Relaxed structures: amorphous SiO2/HfO2 with an oxide layer of 75% Cs and 25% B

Each slab has the added oxide between SiO2 below and HfO2 above. Learned potentials melted, quenched and relaxed it. DFT then relaxed only its middle, for up to 12 steps.

A slab (B2Cs6Hf24O102Si24), relaxed in r2SCAN:
158
Lattice="10.5 0 0 0 10.5 0 0 0 30" pbc="T T F"
O 8.038 7.598 5.238
O 1.297 8.131 5.324
O 9.515 9.741 5.261
O 1.614 5.299 5.441
O 1.598 0.231 5.488
O 8.597 4.931 5.624
O 2.584 2.646 5.738
O 6.602 9.758 5.717
Si 0.568 9.525 5.821
Si 8.099 9.102 5.868
O 4.185 0.449 6.199
O 0.085 3.268 6.236
Si 1.607 3.85 6.246
Si 8.619 6.443 6.202
Si 1.216 6.733 6.165
Si 2.69 1.112 6.321
O 10.165 6.702 6.604
Si 9.147 3.828 6.7
O 7.977 2.748 6.865
Si 5.559 10.349 6.857
O 0.426 9.484 7.448
O 2.138 6.81 7.5
O 8.351 9.051 7.48
O 6.371 1.012 7.604
O 7.773 6.522 7.575
O 2.039 4.202 7.764
O 2.243 1.185 7.89
O 9.152 0.88 8.065
Si 7.746 1.691 8.061
O 5.19 9.317 8.089
O 9.245 4.48 8.208
Si 9.56 9.828 8.236
Si 2.451 5.575 8.512
O 6.657 4.666 8.835
Si 8.066 5.465 8.755
O 4.051 5.562 8.758
Si 2.413 1.131 9.494
O 7.583 2.057 9.638
Si 5.272 4.956 9.579
Si 5.026 9.837 9.637
O 3.899 0.512 9.714
O 9.782 9.129 9.673
O 4.754 3.52 10.049
O 1.716 5.644 9.954
O 0.995 0.606 10.056
O 6.492 10.237 10.225
O 2.489 2.464 10.431
O 8.267 5.773 10.37
O 4.35 8.716 10.564
O 1.54 8.77 10.723
Si 7.578 0.848 10.774
O 5.675 5.931 10.819
Si 0.172 9.918 10.842
O 9.075 0.379 11.116
Si 3.717 3.161 11.216
Cs 10.049 3.305 11.225
Si 2.981 8.552 11.417
Si 7.073 5.492 11.537
Si 2.175 5.758 11.519
O 3.148 6.982 11.816
O 6.879 3.933 11.938
O 2.981 4.42 11.952
O 6.986 1.4 12.17
O 4.587 2.431 12.339
O 0.828 5.839 12.418
O 0.341 10.008 12.529
Si 6.186 2.682 12.806
O 2.972 9.527 12.757
O 7.3 6.332 12.886
B 0.407 6.93 13.166
O 9.605 7.167 13.401
Si 1.509 9.409 13.515
O 1.349 7.796 13.616
Cs 8.012 9.652 13.852
O 9.123 4.622 14.039
Si 8.524 6.057 14.012
O 6.208 2.779 14.354
Cs 0.625 2.848 14.937
Cs 4.917 5.41 14.885
O 1.417 10.056 14.988
O 7.911 6.728 15.387
O 0.154 7.378 16.025
Cs 5.078 0.953 16.264
O 2.381 4.731 16.668
O 9.131 9.352 16.691
Hf 0.856 9.155 16.755
O 9.015 2.099 16.884
Hf 8.781 7.301 17.094
O 2.381 7.97 17.209
O 4.905 3.601 17.301
Hf 1.294 6.267 17.338
O 9.737 5.476 17.509
O 0.527 0.259 18.047
Hf 8.884 0.432 17.953
Hf 9.137 3.619 18.154
B 5.664 4.121 18.294
Hf 3.102 3.88 18.371
O 7.053 4.238 18.387
O 7.303 7.736 18.369
O 0.091 7.889 18.502
O 7.022 0.861 18.565
O 0.578 3.462 18.626
O 2.741 2.016 18.907
O 2.049 5.478 19.146
O 4.953 4.616 19.37
O 9.291 1.807 19.578
Hf 0.995 1.472 19.742
O 8.766 9.77 19.924
O 9.018 4.531 20.077
Cs 3.627 8.047 20.097
Hf 7.288 8.283 20.313
Hf 0.498 4.839 20.402
Hf 10.374 8.411 20.422
Hf 7.454 1.155 20.486
Hf 7.052 4.848 20.494
O 8.843 7.183 20.641
O 0.904 10.191 20.829
O 6.578 2.969 20.942
O 6.215 6.621 20.958
O 0.879 6.728 21.032
O 6.33 10.051 20.974
O 0.999 3.063 21.055
O 2.345 1.361 22.643
O 7.596 1.361 22.647
O 2.343 4.861 22.645
O 7.595 4.861 22.649
O 2.345 8.361 22.642
O 7.597 8.36 22.648
O 5.067 1.361 22.84
O 10.317 1.361 22.836
O 5.065 4.859 22.839
O 10.315 4.862 22.84
O 5.069 8.36 22.838
O 10.316 8.361 22.839
Hf 0.931 3.112 23.126
Hf 6.183 3.111 23.132
Hf 0.931 6.612 23.126
Hf 6.182 6.609 23.13
Hf 0.932 10.111 23.124
Hf 6.183 10.11 23.129
Hf 3.595 1.359 24.229
Hf 8.848 1.359 24.23
Hf 3.594 4.858 24.23
Hf 8.845 4.86 24.233
Hf 3.596 8.359 24.226
Hf 8.846 8.361 24.232
O 2.3 3.112 24.601
O 7.552 3.113 24.607
O 2.299 6.615 24.6
O 7.55 6.612 24.605
O 2.301 10.114 24.599
O 7.551 10.113 24.605
O 4.742 3.11 24.656
O 9.993 3.109 24.653
O 4.74 6.608 24.652
O 9.993 6.611 24.654
O 4.742 10.109 24.652
O 9.994 10.111 24.652

A slab (B2Cs6Hf24O102Si24), relaxed in r2SCAN:
158
Lattice="10.5 0 0 0 10.5 0 0 0 30" pbc="T T F"
O 6.117 7.909 5.226
O 3.55 8.438 5.164
O 8.722 7.001 5.397
O 0.806 8.001 5.358
O 2.307 5.9 5.605
O 5.354 0.035 5.823
Si 2.321 7.546 5.786
O 6.654 5.325 5.866
Si 4.986 8.916 5.851
Si 7.18 6.887 5.956
O 6.625 2.439 6.228
Si 10.06 7.42 6.262
Si 6.469 0.862 6.748
O 7.717 10.283 6.692
O 0.992 3.598 6.799
Si 6.401 3.985 6.809
Si 1.484 5.181 6.854
O 0.138 6.085 7.023
O 9.618 8.591 7.314
O 4.889 4.062 7.378
O 7.299 7.582 7.442
O 2.421 7.739 7.401
O 4.834 8.659 7.457
Si 8.091 9.01 7.679
O 7.447 4.266 8.008
Si 1.266 2.675 8.134
O 2.571 5.163 8.079
O 0.709 1.144 8.246
O 2.777 10.134 8.244
O 2.889 2.609 8.325
Si 3.432 8.661 8.251
O 6.251 1.048 8.373
Si 3.678 4.028 8.445
Si 1.497 0.025 9.135
O 7.729 9.525 9.177
O 0.603 3.453 9.386
Si 7.413 4.925 9.47
O 0.673 9.175 9.545
Si 6.78 0.252 9.704
O 8.791 5.732 9.719
O 3.654 8.172 9.746
O 6.116 5.872 9.849
O 4.148 4.252 9.972
O 2.023 0.637 10.542
O 5.406 10.339 10.46
O 7.378 3.727 10.561
O 7.631 1.009 10.867
Si 4.944 5.335 10.883
Si 0.609 3.366 10.993
Si 0.426 8.603 11.065
Si 9.411 5.845 11.219
O 9.925 7.364 11.301
Si 3.418 7.93 11.316
O 10.135 2.135 11.452
O 0.148 4.827 11.483
O 3.939 6.424 11.525
O 2.076 3.007 11.622
O 1.86 8.139 11.675
O 10.233 9.839 11.808
Si 2.363 1.432 11.92
Si 4.951 10.393 12.018
Si 7.177 4.153 12.144
O 5.655 4.717 12.203
O 3.872 1.073 12.323
O 8.266 5.383 12.305
O 4.278 8.938 12.269
Si 10.261 0.816 12.432
Si 7.496 1.213 12.494
O 6.256 0.234 12.931
O 7.259 2.751 12.916
O 1.267 0.972 13.058
O 8.877 0.824 13.277
Cs 10.348 4.311 14.755
Cs 6.066 6.997 14.785
O 7.581 4.829 15.28
B 7.614 4.5 16.62
O 0.564 6.179 16.604
Cs 3.557 5.224 16.722
Cs 3.52 9.696 16.829
Cs 8.842 8.114 16.884
Cs 8.393 1.471 16.959
O 8.889 4.365 17.232
O 1.256 3.494 17.3
O 6.48 4.188 17.343
O 5.711 7.827 17.3
O 0.772 1.152 17.604
B 1.405 2.335 17.953
Hf 0.12 5.094 18.112
O 9.708 6.637 19.039
O 4.68 5.81 19.108
O 2.099 2.213 19.152
O 4.86 2.391 19.197
Hf 5.904 7.682 19.237
O 7.347 9.624 19.201
O 1.811 6.03 19.257
O 7.197 6.028 19.322
O 2.14 9.304 19.306
O 10.108 9.373 19.263
O 4.827 9.68 19.252
O 7.403 2.408 19.373
Hf 6.084 4.232 19.431
Hf 0.919 0.446 19.578
Hf 6.01 0.763 19.82
Hf 0.775 7.732 19.839
O 9.727 4.243 20.159
O 9.81 1.011 20.58
Hf 3.347 5.838 20.727
Hf 8.618 6.066 20.749
Hf 3.435 2.554 20.809
Hf 8.707 2.68 20.845
O 4.537 7.659 20.802
Hf 8.617 9.46 20.769
Hf 3.546 9.432 20.85
O 4.66 4.184 20.969
O 2.067 0.658 21.242
O 4.601 0.766 21.224
O 7.343 7.811 21.161
O 7.37 0.666 21.331
O 2.18 4.161 21.292
O 7.354 4.289 21.251
O 2.123 7.698 21.334
O 9.875 7.732 21.265
O 3.265 2.483 22.936
O 8.514 2.481 22.935
O 3.266 5.972 22.935
O 8.515 5.978 22.934
O 3.269 9.473 22.93
O 8.521 9.475 22.934
O 0.736 2.476 23.125
O 5.986 2.478 23.129
O 0.737 5.975 23.126
O 5.987 5.975 23.131
O 0.741 9.476 23.133
O 5.992 9.474 23.123
Hf 1.852 0.727 23.415
Hf 7.104 0.728 23.411
Hf 1.856 4.227 23.417
Hf 7.105 4.226 23.417
Hf 1.856 7.724 23.413
Hf 7.107 7.725 23.416
Hf 4.518 2.476 24.521
Hf 9.767 2.476 24.52
Hf 4.518 5.974 24.523
Hf 9.769 5.975 24.52
Hf 4.521 9.473 24.515
Hf 9.768 9.475 24.522
O 0.412 0.727 24.944
O 3.221 0.728 24.886
O 5.662 0.723 24.936
O 8.469 0.729 24.887
O 0.416 4.223 24.943
O 3.222 4.233 24.895
O 5.666 4.222 24.947
O 8.473 4.233 24.892
O 0.417 7.723 24.942
O 3.225 7.726 24.885
O 5.667 7.727 24.943
O 8.475 7.728 24.892

A slab (B2Cs6Hf24O102Si24), relaxed in r2SCAN:
158
Lattice="10.5 0 0 0 10.5 0 0 0 30" pbc="T T F"
O 10.174 3.996 5.241
O 0.719 6.55 5.309
O 10.313 9.225 5.401
O 7.575 3.194 5.543
O 9.475 1.37 5.632
O 2.319 4.42 5.619
O 6.128 1.006 5.719
Si 9.132 2.937 5.949
O 4.923 3.544 5.893
Si 0.816 5 5.873
Si 0.765 8.012 6.012
O 2.261 8.677 6.072
Si 6.217 2.586 6.22
O 4.152 6.164 6.161
Si 10.264 0.127 6.286
O 5.412 8.695 6.295
Si 3.755 4.588 6.392
O 3.888 0.28 6.472
O 1.303 0.606 6.502
Si 5.433 10.312 6.613
Si 2.505 10.096 6.874
Si 4.936 7.294 7.038
O 0.504 5.069 7.471
O 6.242 6.45 7.485
O 9.269 3.171 7.553
O 0.287 7.834 7.557
O 9.679 10.195 7.748
O 6.409 2.52 7.845
O 8.171 8.088 7.906
O 3.454 4.271 7.956
O 6.099 10.469 8.096
Si 9.75 4.507 8.338
O 4.032 7.667 8.342
Si 9.619 8.668 8.306
O 8.523 5.543 8.465
Si 7.463 6.754 8.478
O 2.544 9.824 8.467
Si 6.594 1.3 8.906
Si 3.312 8.714 9.351
O 8.116 1.176 9.495
Si 3.202 4.124 9.527
O 10.233 4.16 9.824
O 2.109 2.907 9.868
O 6.848 7.048 9.935
O 9.806 8.406 9.876
O 5.673 1.536 10.208
O 4.671 4.102 10.253
O 2.494 5.393 10.272
O 2.21 8.066 10.336
O 4.428 9.407 10.297
Si 0.692 3.187 10.694
Si 8.779 1.146 10.993
O 10.237 1.9 11.037
Si 9.484 8.645 11.441
Si 6.827 7.057 11.548
O 8.905 10.136 11.541
Si 6.008 1.594 11.799
Si 5.093 4.421 11.809
Si 2.277 5.219 11.888
Si 1.923 8.119 11.932
Si 4.68 9.327 11.899
O 7.626 1.732 11.982
O 1.169 4.018 12.032
O 6.28 5.552 11.958
O 8.361 7.548 11.974
O 5.77 8.142 12.139
O 0.419 8.67 12.211
O 5.289 0.256 12.418
O 5.473 2.977 12.448
O 1.829 6.614 12.532
O 3.719 4.871 12.556
O 3.207 8.948 12.557
Cs 9.383 5.766 15.542
Cs 4.066 2.4 15.598
Cs 7.865 9.141 15.93
Cs 8.124 2.329 16.013
Cs 2.879 5.84 16.019
Cs 2.614 9.52 15.952
O 5.766 0.574 16.57
O 0.509 1.093 16.572
O 0.543 3.58 16.554
O 5.799 4.56 16.557
O 5.78 7.048 16.561
O 0.522 7.578 16.574
B 0.881 2.33 16.981
B 6.143 5.811 16.978
O 1.616 2.333 18.214
O 6.867 5.811 18.218
O 4.305 2.385 18.405
O 6.83 2.383 18.432
O 1.58 5.758 18.429
O 9.555 5.759 18.4
O 6.805 9.241 18.426
O 4.267 9.263 18.426
O 1.55 9.401 18.436
O 9.516 9.379 18.425
Hf 5.655 0.549 18.525
Hf 0.403 7.59 18.528
O 9.59 2.335 18.577
O 4.343 5.811 18.573
Hf 0.306 0.502 18.781
Hf 5.609 4.007 18.803
Hf 0.357 4.137 18.803
Hf 5.559 7.639 18.779
Hf 3.013 2.293 19.983
Hf 8.177 2.312 20.008
Hf 2.929 5.828 20.005
Hf 8.263 5.849 19.983
Hf 2.947 9.348 19.982
Hf 8.197 9.292 19.979
O 7.104 0.558 20.102
O 1.854 7.58 20.102
O 1.787 0.65 20.188
O 1.83 3.998 20.198
O 7.079 4.144 20.201
O 7.037 7.494 20.188
O 9.592 0.532 20.449
O 4.334 0.586 20.372
O 4.363 4.012 20.448
O 9.614 4.136 20.449
O 4.344 7.609 20.449
O 9.583 7.554 20.371
O 3.209 2.329 22.101
O 8.46 2.331 22.105
O 3.201 5.815 22.104
O 8.451 5.815 22.106
O 3.208 9.319 22.103
O 8.46 9.319 22.104
O 0.484 2.321 22.296
O 5.734 2.324 22.298
O 0.477 5.817 22.3
O 5.727 5.823 22.305
O 0.484 9.316 22.292
O 5.73 9.32 22.299
Hf 4.619 0.574 22.587
Hf 9.87 0.568 22.586
Hf 4.613 4.072 22.591
Hf 9.86 4.068 22.591
Hf 4.614 7.57 22.591
Hf 9.865 7.566 22.588
Hf 1.951 2.32 23.683
Hf 7.202 2.323 23.688
Hf 1.946 5.816 23.687
Hf 7.197 5.821 23.691
Hf 1.95 9.316 23.683
Hf 7.2 9.32 23.685
O 0.803 0.566 24.111
O 3.242 0.572 24.052
O 6.053 0.572 24.113
O 8.493 0.573 24.052
O 0.796 4.067 24.117
O 3.237 4.069 24.061
O 6.046 4.072 24.12
O 8.487 4.072 24.067
O 0.799 7.569 24.116
O 3.238 7.568 24.058
O 6.049 7.575 24.121
O 8.49 7.568 24.056

A slab (B2Cs6Hf24O102Si24), relaxed in r2SCAN:
158
Lattice="10.5 0 0 0 10.5 0 0 0 30" pbc="T T F"
O 3.506 0.895 5.255
O 6.03 0.002 5.382
O 0.724 1.404 5.405
O 8.492 1.073 5.483
O 3.828 8.836 5.694
Si 4.524 10.298 5.918
Si 2.151 1.126 6.138
Si 7.138 0.727 6.328
Si 9.848 1.529 6.262
O 7.426 4.479 6.311
O 1.508 7.546 6.255
O 4.62 3.964 6.367
O 1.972 4.996 6.464
O 9.909 5.659 6.545
O 9.697 3.078 6.669
Si 2.565 8.672 6.738
O 6.497 2.115 6.898
Si 0.924 6.165 6.929
O 1.912 10.171 6.859
O 2.488 2.455 7.034
Si 6.124 3.7 6.97
Si 3.104 3.962 7.034
Si 8.919 4.444 7.017
O 7.571 10.186 7.511
O 4.598 0.019 7.556
O 9.974 0.565 7.575
O 3.237 8.404 8.212
Si 8.942 10.105 8.393
O 6.092 4.233 8.513
O 3.309 4.565 8.499
O 0.801 6.593 8.498
O 8.658 4.427 8.635
O 9.435 8.549 8.628
Si 4.135 9.627 8.841
Si 7.342 4.196 9.542
Si 10.451 7.572 9.481
O 5.482 8.956 9.464
O 8.676 0.234 9.846
O 3.466 0.116 9.918
O 3.96 2.496 10.004
Si 3.613 4.065 10.027
O 7.487 2.753 10.257
Cs 0.647 1.946 10.412
O 0.9 8.507 10.425
O 4.632 5.185 10.639
O 9.653 6.65 10.563
O 7.266 5.282 10.731
O 2.317 4.21 11.011
Si 4.203 1.181 11.116
Si 5.749 9.014 11.061
O 7.359 9.002 11.38
Si 8.385 10.251 11.375
O 5.175 10.378 11.646
O 5.066 7.702 11.682
Si 7.005 2.342 11.764
O 5.433 2.219 11.853
Si 4.611 6.191 11.909
Si 0.606 8.923 11.989
O 9.804 9.886 12.001
Si 9.918 6.346 12.141
O 7.846 1.034 12.19
O 3.052 1.338 12.266
Si 7.243 5.133 12.348
O 0.462 5.153 12.378
Si 2.091 4.858 12.508
O 3.104 6.195 12.502
O 1.877 9.571 12.659
O 7.475 3.572 12.758
O 0.095 7.632 12.843
O 5.798 5.61 12.925
O 8.513 5.984 12.897
Si 2.131 0.555 13.392
O 0.769 1.297 13.637
O 2.369 4.112 13.845
Cs 4.665 2.693 14.601
O 2.985 0.219 14.741
Cs 10.319 3.577 15.007
Cs 3.465 6.218 15.773
Cs 10.103 0.008 15.982
O 7.141 0.478 16.433
O 5.157 9.634 16.576
Hf 3.18 10.234 16.683
O 2.117 8.627 16.774
B 7.163 1.817 16.867
O 8.359 2.426 17.043
Cs 8.906 7.152 17.013
O 5.95 2.387 17.134
B 6.282 10.136 17.126
O 2.321 1.454 17.357
O 0.722 6.313 18.313
O 6.638 9.78 18.422
O 3.648 4.207 18.558
O 6.738 7.021 18.629
O 0.228 9.199 18.646
O 0.187 3.591 18.709
O 7.203 4.357 18.748
O 3.691 6.946 18.659
O 3.586 9.571 18.724
Hf 1.783 7.923 18.781
Hf 2.12 2.77 18.905
Hf 8.739 2.947 19.049
Hf 5.444 3.183 18.956
Hf 5.244 8.127 19.161
O 9.156 1.046 19.54
O 4.039 1.859 19.575
O 6.867 1.952 19.785
O 1.598 1.229 20.103
Hf 0.221 5.396 20.106
O 9.03 6.46 20.123
Hf 7.295 0.088 20.248
Hf 7.178 5.775 20.218
Hf 0.079 10.296 20.234
Hf 3.592 5.56 20.268
Hf 3.401 0.176 20.352
O 1.861 6.63 20.511
O 8.963 3.99 20.747
O 2.003 4.06 20.655
O 5.352 4.26 20.692
O 5.292 6.836 20.695
O 1.893 9.256 20.727
O 5.401 9.638 20.694
O 8.811 9.374 20.794
O 3.64 0.049 22.392
O 7.143 0.05 22.394
O 0.145 0.051 22.388
O 0.146 5.299 22.384
O 3.631 5.3 22.384
O 7.136 5.299 22.38
O 0.145 2.773 22.587
O 3.643 2.773 22.585
O 7.147 2.774 22.582
O 0.139 8.025 22.58
O 3.639 8.024 22.586
O 7.14 8.024 22.577
Hf 1.893 3.891 22.873
Hf 5.393 3.889 22.866
Hf 8.896 3.888 22.869
Hf 1.889 9.141 22.873
Hf 5.39 9.141 22.876
Hf 8.891 9.141 22.872
Hf 0.145 1.302 23.976
Hf 3.644 1.304 23.976
Hf 7.146 1.306 23.976
Hf 0.139 6.555 23.97
Hf 3.636 6.551 23.97
Hf 7.138 6.554 23.965
O 1.892 0.01 24.348
O 5.393 0.011 24.349
O 8.898 0.011 24.346
O 1.89 5.261 24.346
O 5.386 5.26 24.335
O 8.889 5.263 24.336
O 1.896 2.453 24.403
O 5.397 2.453 24.395
O 8.894 2.454 24.403
O 1.885 7.704 24.399
O 5.391 7.701 24.398
O 8.886 7.703 24.397

A slab (B2Cs6Hf24O102Si24), relaxed in r2SCAN:
158
Lattice="10.5 0 0 0 10.5 0 0 0 30" pbc="T T F"
O 3.889 1.062 5.335
O 4.682 3.587 5.251
O 5.248 6.187 5.329
O 7.399 4.626 5.363
O 4.439 8.883 5.426
O 2.062 2.992 5.688
Si 5.783 4.693 5.747
O 0.279 1.008 5.768
O 9.86 3.636 5.939
Si 3.622 2.554 5.974
O 8.658 9.953 6.024
O 9.553 6.292 6.097
Si 5.192 7.603 6.123
Si 4.602 10.347 6.133
O 6.201 0.14 6.3
Si 0.587 2.57 6.26
Si 8.778 4.847 6.264
O 6.732 8.081 6.401
O 0.325 8.695 6.535
Si 10.162 10.208 6.565
Si 7.301 9.563 6.803
Si 10.303 7.266 7.189
O 5.727 4.439 7.339
O 4.367 7.405 7.494
O 3.867 2.398 7.594
O 4.069 10.345 7.678
O 8.222 4.952 7.81
O 1.017 6.368 7.805
O 0.714 2.523 7.876
O 10.142 0.188 8.119
O 9.318 7.638 8.433
O 7.586 9.566 8.406
Si 6.739 4.906 8.497
Si 4.22 1.172 8.62
Si 10.347 1.604 8.887
O 8.867 2.318 8.962
Si 4.479 6.776 8.967
O 5.947 6.118 9.135
O 3.14 5.934 9.197
Si 1.748 6.787 9.246
Si 8.44 8.576 9.414
O 2.797 0.725 9.456
O 2.008 8.441 9.492
O 6.864 3.796 9.695
O 5.327 1.211 9.756
Si 8.352 3.344 10.12
O 4.553 7.866 10.109
O 9.135 4.781 10.302
Si 2.442 9.875 10.288
O 0.415 1.858 10.376
O 0.944 6.031 10.4
O 7.272 7.954 10.353
O 9.519 8.954 10.61
O 3.9 9.817 11.244
Si 5.145 0.646 11.332
Si 10.286 5.364 11.277
O 1.383 10.166 11.414
O 8.665 2.577 11.537
O 6.49 10.24 11.509
Si 4.118 8.115 11.652
Si 6.825 8.679 11.743
Si 10.291 2.413 11.789
O 0.305 3.991 12.068
Si 9.552 8.284 12.131
O 9.794 6.643 12.178
O 2.889 7.429 12.266
O 4.752 1.683 12.401
O 5.531 8.024 12.452
Cs 3.481 4.456 12.7
O 8.056 8.484 12.754
O 0.15 1.35 12.933
Si 1.03 10.381 13.008
O 10.472 9.094 13.16
O 2.12 10.37 14.104
O 4.888 5.975 14.812
Cs 4.566 9 15.157
Cs 1.522 7.041 15.405
Cs 4.503 2.132 15.594
Cs 8.607 2.171 15.591
B 5.649 5.372 15.597
Cs 8.124 7.618 15.673
O 6.542 4.715 16.224
O 6.701 10.252 16.319
O 2.616 4.405 16.371
O 0.137 4.498 16.376
B 1.365 4.082 16.792
O 4.705 0.805 18.127
O 8.604 0.811 18.143
O 1.331 3.414 18.06
O 4.918 6.049 18.063
O 8.376 6.05 18.089
O 1.402 0.74 18.203
O 4.919 3.535 18.218
O 8.364 3.541 18.215
O 1.407 8.745 18.189
O 4.805 8.814 18.16
O 8.503 8.806 18.191
Hf 6.66 10.13 18.222
O 1.408 5.94 18.255
Hf 6.646 4.819 18.489
Hf 3.258 4.883 18.472
Hf 10.043 4.87 18.483
Hf 3.12 10.103 18.674
Hf 10.183 10.109 18.669
O 6.649 1.099 19.734
Hf 1.396 2.181 19.731
Hf 4.896 2.166 19.698
Hf 8.402 2.169 19.703
Hf 1.406 7.377 19.714
Hf 4.943 7.468 19.669
Hf 8.36 7.458 19.698
O 3.214 6.332 19.925
O 6.644 6.28 19.911
O 10.101 6.332 19.927
O 10.183 1.049 20.089
O 3.12 1.052 20.082
O 3.086 3.599 20.093
O 10.19 3.595 20.114
O 6.651 8.813 20.096
O 6.647 3.582 20.162
O 3.147 8.825 20.203
O 10.171 8.827 20.202
O 1.399 2.432 21.834
O 4.898 2.432 21.833
O 8.393 2.434 21.836
O 1.409 7.683 21.83
O 4.91 7.682 21.835
O 8.404 7.684 21.831
O 1.403 4.961 22.028
O 4.905 4.962 22.03
O 8.404 4.962 22.029
O 1.401 10.212 22.024
O 4.903 10.21 22.031
O 8.402 10.214 22.028
Hf 3.153 3.848 22.315
Hf 6.652 3.847 22.318
Hf 10.152 3.848 22.317
Hf 3.152 9.098 22.314
Hf 6.653 9.098 22.317
Hf 10.152 9.099 22.31
Hf 1.399 1.183 23.417
Hf 4.899 1.185 23.419
Hf 8.399 1.184 23.421
Hf 1.406 6.436 23.416
Hf 4.907 6.435 23.42
Hf 8.406 6.435 23.418
O 3.147 0.04 23.84
O 6.651 0.037 23.845
O 10.151 0.036 23.841
O 3.148 2.483 23.791
O 6.642 2.48 23.794
O 10.144 2.479 23.791
O 3.154 5.291 23.84
O 6.656 5.287 23.845
O 10.156 5.289 23.844
O 3.157 7.734 23.791
O 6.658 7.731 23.793
O 10.155 7.731 23.783

A slab (B2Cs6Hf24O102Si24), relaxed in r2SCAN:
158
Lattice="10.5 0 0 0 10.5 0 0 0 30" pbc="T T F"
O 6.951 3.549 5.203
O 6.337 0.711 5.273
O 8.089 6.135 5.529
O 4.456 2.57 5.574
O 9.718 8.455 5.586
Si 6.037 2.273 5.715
O 1.895 8.942 5.737
O 7.079 8.586 5.755
O 0.237 0.528 5.88
Si 8.378 7.651 6.121
O 2.039 2.406 6.21
Si 7.242 4.876 6.175
Si 0.393 9.435 6.179
O 4.548 9.423 6.245
Si 6.135 9.835 6.194
O 3.613 6.975 6.265
O 5.799 5.492 6.569
Si 3.227 8.515 6.592
O 9.952 2.892 6.701
Si 0.662 1.818 6.786
Si 3.451 2.865 6.829
O 3.433 4.455 7.111
Si 4.321 5.8 7.135
O 6.229 2.314 7.312
O 8.01 4.345 7.52
O 8.595 7.397 7.708
O 6.647 10.227 7.692
O 0.296 9.447 7.792
Si 8.977 3.139 7.984
O 3.767 2.085 8.247
O 2.76 8.645 8.166
Si 6.831 1.205 8.313
O 0.946 1.65 8.397
O 8.358 1.677 8.415
O 4.397 6.359 8.632
Si 1.286 8.733 8.854
O 0.512 7.299 9.03
Si 9.366 7.352 9.143
O 9.857 3.495 9.304
O 5.938 1.408 9.659
Si 4.371 1.923 9.733
Si 0.67 2.612 9.699
O 8.925 8.767 9.848
O 1.84 3.637 10.097
O 8.948 6.181 10.16
Si 4.593 6.474 10.214
O 1.232 9.569 10.208
O 4.337 3.324 10.544
O 4.86 8.058 10.533
O 3.572 0.806 10.596
O 0.467 1.582 10.927
O 5.874 5.723 10.86
O 3.289 5.759 10.891
Si 3.012 4.166 11.095
Si 0.693 0.046 11.373
Si 8.645 9.013 11.418
O 7.081 9.534 11.528
Si 9.237 6.1 11.816
Si 5.669 8.715 11.793
O 9.72 10.132 11.957
Si 3.464 0.327 12.162
Cs 7.033 2.399 12.323
O 8.951 7.698 12.277
O 7.871 5.366 12.404
O 0.059 5.514 12.352
Si 6.357 5.932 12.419
O 1.915 10.397 12.443
O 4.592 9.707 12.469
O 2.795 3.84 12.646
O 6.113 7.515 12.767
O 3.839 1.528 13.141
O 5.486 5.135 13.483
Si 2.927 2.712 13.86
O 1.557 2.343 14.485
Cs 1.85 5.846 14.7
O 4.054 3.262 14.94
O 6.339 2.98 15.274
O 7.492 6.253 15.25
B 5.073 2.477 15.545
Cs 9.417 2.61 15.511
Hf 5.895 4.947 15.461
Cs 9.68 8.467 15.6
B 8.221 5.591 16.223
O 9.561 5.537 16.304
O 4.835 1.529 16.429
O 4.523 5.395 16.73
O 7.361 4.862 17.059
Cs 1.925 1.402 17.518
O 0.845 7.237 17.635
O 1.886 4.488 17.743
O 7.569 0.925 17.886
Cs 6.664 8.284 18.01
Hf 0.136 5.373 18.161
Hf 5.672 1.428 18.339
Hf 3.679 4.89 18.476
O 4.784 10.222 18.475
O 9.441 3.63 18.663
O 4.223 2.962 18.892
O 8.82 6.369 18.975
O 3.405 6.764 19.112
O 2.405 9.687 19.143
Hf 7.44 4.821 19.236
O 10.017 0.357 19.287
Hf 8.663 1.85 19.27
Hf 1.723 7.895 19.322
O 6.859 2.941 19.383
O 5.666 5.641 19.515
O 0.675 5.879 20.016
Hf 4.022 9.989 20.335
O 5.393 1.109 20.442
O 0.201 8.339 20.544
O 5.331 8.45 20.537
Hf 4.362 2.74 20.949
O 3.598 4.71 20.909
Hf 9.498 6.659 20.858
Hf 4.481 6.752 20.899
Hf 9.67 9.971 21.011
O 8.35 1.143 21.113
O 2.938 1.365 21.115
O 8.103 5.044 21.113
O 8.319 8.396 21.126
O 2.87 8.16 21.174
O 0.944 3.064 22.716
O 6.193 3.064 22.723
O 0.944 6.565 22.718
O 6.193 6.564 22.724
O 0.945 10.063 22.718
O 6.194 10.063 22.723
O 3.471 3.059 22.918
O 8.719 3.059 22.919
O 3.471 6.559 22.917
O 8.72 6.56 22.918
O 3.473 10.059 22.915
O 8.722 10.058 22.919
Hf 2.36 1.309 23.202
Hf 7.609 1.308 23.207
Hf 2.359 4.809 23.201
Hf 7.608 4.809 23.207
Hf 2.359 8.309 23.201
Hf 7.608 8.309 23.207
Hf 4.944 3.058 24.308
Hf 10.197 3.058 24.302
Hf 4.943 6.558 24.307
Hf 10.196 6.559 24.303
Hf 4.944 10.057 24.306
Hf 10.197 10.057 24.305
O 0.991 1.313 24.675
O 3.799 1.308 24.73
O 6.24 1.311 24.68
O 9.051 1.308 24.73
O 0.991 4.81 24.673
O 3.799 4.81 24.729
O 6.24 4.811 24.681
O 9.051 4.809 24.729
O 0.992 8.312 24.675
O 3.798 8.309 24.728
O 6.24 8.312 24.681
O 9.051 8.308 24.732
